Relaxed point defects in Ti2Ge3Si (C2221)

Each is one defect in a periodic cell, named by the atoms that it adds and removes. Nearby atoms may have rearranged, and its site needn't be the most stable one. Unless it was free, the lattice is the bulk crystal's, which may come from another functional.

Ga in place of one Ti atom (GaGe24Si8Ti15), relaxed in r2SCAN:
48
Lattice="4.9675 8.5258 0 4.9675 -8.5258 0 -4.9675 0 -8.7008" pbc="T T T"
Ge -1.208 -1.403 -8.678
Ge 3.741 -1.382 -8.689
Ti -3.746 0.002 -8.679
Ge 1.274 2.869 -8.672
Ti -1.282 4.268 -8.689
Ge 1.224 -5.629 -8.65
Ge -2.342 0.635 -6.554
Si 2.524 -4.893 -6.503
Ge 0.006 -3.532 -6.525
Ti 2.497 -2.125 -6.525
Si 4.973 -0.981 -6.523
Si 0.005 -0.776 -6.524
Ge 2.351 0.635 -6.491
Ga 4.969 1.587 -6.517
Ti 0.005 2.136 -6.524
Si 2.452 3.632 -6.548
Ge 0.006 4.937 -6.525
Ti 2.481 6.4 -6.522
Ge 3.703 -5.657 -4.376
Ge 1.218 -1.404 -4.369
Ge 6.206 -1.384 -4.357
Ti 3.756 0.001 -4.366
Ge 3.752 2.896 -4.398
Ti 1.294 4.266 -4.36
Ti 1.274 -4.225 -4.324
Ge 3.708 -2.833 -4.312
Ti -1.219 0.023 -4.345
Ge 6.227 1.425 -4.28
Ge 1.226 1.46 -4.309
Ge 3.701 5.696 -4.319
Ti 2.49 -6.329 -2.172
Ge 4.988 -4.953 -2.185
Si 2.489 -3.53 -2.174
Ti -0.002 -2.093 -2.176
Ti 4.98 -2.092 -2.172
Ge 2.489 -0.65 -2.173
Ge 7.457 -0.653 -2.172
Si 0.007 0.762 -2.168
Si 4.97 0.76 -2.178
Ti 2.49 2.171 -2.174
Ge 4.959 3.574 -2.163
Si 2.489 4.973 -2.174
Ge 8.69 1.429 -0.063
Ti 3.703 -4.225 -0.026
Ge 6.245 -2.827 -0.029
Ti 6.197 0.025 -0.002
Ge 3.75 1.461 -0.037
Ge 6.238 5.693 -0.036

Ga in place of one Ge atom (GaGe23Si8Ti16), relaxed in r2SCAN:
48
Lattice="4.9675 8.5258 0 4.9675 -8.5258 0 -4.9675 0 -8.7008" pbc="T T T"
Ge 1.262 -5.67 -8.667
Ge -1.2 -1.44 -8.66
Ge 3.754 -1.423 -8.676
Ti -3.736 0.004 -8.696
Ti 1.23 0.006 -8.697
Ge 1.287 2.849 -8.658
Ti -1.257 4.262 -8.693
Si 2.436 -4.937 -6.521
Ga 0.006 -3.573 -6.524
Ti 2.508 -2.132 -6.524
Si 0.005 -0.721 -6.524
Si 4.971 -0.723 -6.524
Ge -2.476 0.698 -6.523
Ge 2.486 0.699 -6.523
Ti 0.005 2.119 -6.524
Ti 4.973 2.087 -6.524
Si 2.541 3.59 -6.527
Ge 0.004 4.951 -6.523
Ti 2.47 6.393 -6.523
Ge 3.691 -5.677 -4.39
Ge 1.211 -1.438 -4.388
Ge 6.191 -1.424 -4.373
Ti 3.746 0.003 -4.351
Ge 3.715 2.856 -4.381
Ti 1.267 4.263 -4.355
Ti 1.271 -4.268 -4.31
Ge 3.705 -2.841 -4.318
Ti -1.219 0.006 -4.35
Ge 1.222 1.429 -4.325
Ge 6.187 1.418 -4.317
Ge 3.724 5.675 -4.337
Ti 2.49 -6.367 -2.173
Ge 4.975 -4.953 -2.188
Si 2.489 -3.541 -2.172
Ti 0.004 -2.112 -2.173
Ti 4.975 -2.112 -2.174
Ge 2.489 -0.693 -2.173
Ge 7.457 -0.691 -2.174
Si 0.01 0.719 -2.177
Si 4.968 0.718 -2.169
Ti 2.489 2.152 -2.173
Ge 4.971 3.571 -2.158
Si 2.49 4.996 -2.174
Ti 3.706 -4.268 -0.035
Ge 6.225 -2.85 -0.01
Ge 3.755 1.428 -0.022
Ge 8.725 1.418 -0.029
Ge 6.238 5.685 -0.027

Ga in place of one Si atom (GaGe24Si7Ti16), relaxed in r2SCAN:
48
Lattice="4.9675 8.5258 0 4.9675 -8.5258 0 -4.9675 0 -8.7008" pbc="T T T"
Ge 1.276 -5.688 -8.669
Ge -1.218 -1.427 -8.684
Ge 3.756 -1.417 -8.673
Ti -3.738 0.004 -8.695
Ge 1.273 2.848 -8.679
Ti -1.258 4.262 -8.697
Si 2.484 -4.979 -6.523
Ge 0 -3.581 -6.526
Ti 2.515 -2.164 -6.52
Ga 0 -0.698 -6.526
Si 4.967 -0.709 -6.526
Ge -2.456 0.678 -6.517
Ge 2.456 0.678 -6.534
Ti 4.967 2.112 -6.526
Ti 0 2.175 -6.526
Si 2.484 3.547 -6.528
Ge 0 4.974 -6.526
Ti 2.453 6.362 -6.532
Ge 3.694 -5.677 -4.372
Ti 1.256 -4.267 -4.351
Ge 1.218 -1.427 -4.367
Ge 6.179 -1.417 -4.378
Ti 3.738 0.004 -4.356
Ge 3.691 2.838 -4.382
Ti 1.258 4.262 -4.355
Ge 3.697 -2.841 -4.315
Ti -1.244 0.016 -4.299
Ge 1.201 1.411 -4.33
Ge 6.184 1.417 -4.328
Ge 3.702 5.703 -4.336
Ti 2.484 -6.392 -2.175
Ge 4.976 -4.959 -2.17
Si 2.484 -3.556 -2.175
Ti -0.002 -2.119 -2.174
Ti 4.969 -2.119 -2.177
Ge 2.484 -0.699 -2.175
Ge 7.451 -0.706 -2.175
Si 0.005 0.712 -2.163
Si 4.963 0.712 -2.187
Ti 2.484 2.143 -2.175
Ge 4.959 3.566 -2.18
Si 2.484 4.978 -2.175
Ti 6.211 0.016 -0.051
Ti 3.712 -4.267 0.001
Ge 6.233 -2.823 -0.014
Ge 3.766 1.411 -0.02
Ge 8.719 1.417 -0.022
Ge 6.238 5.685 -0.035
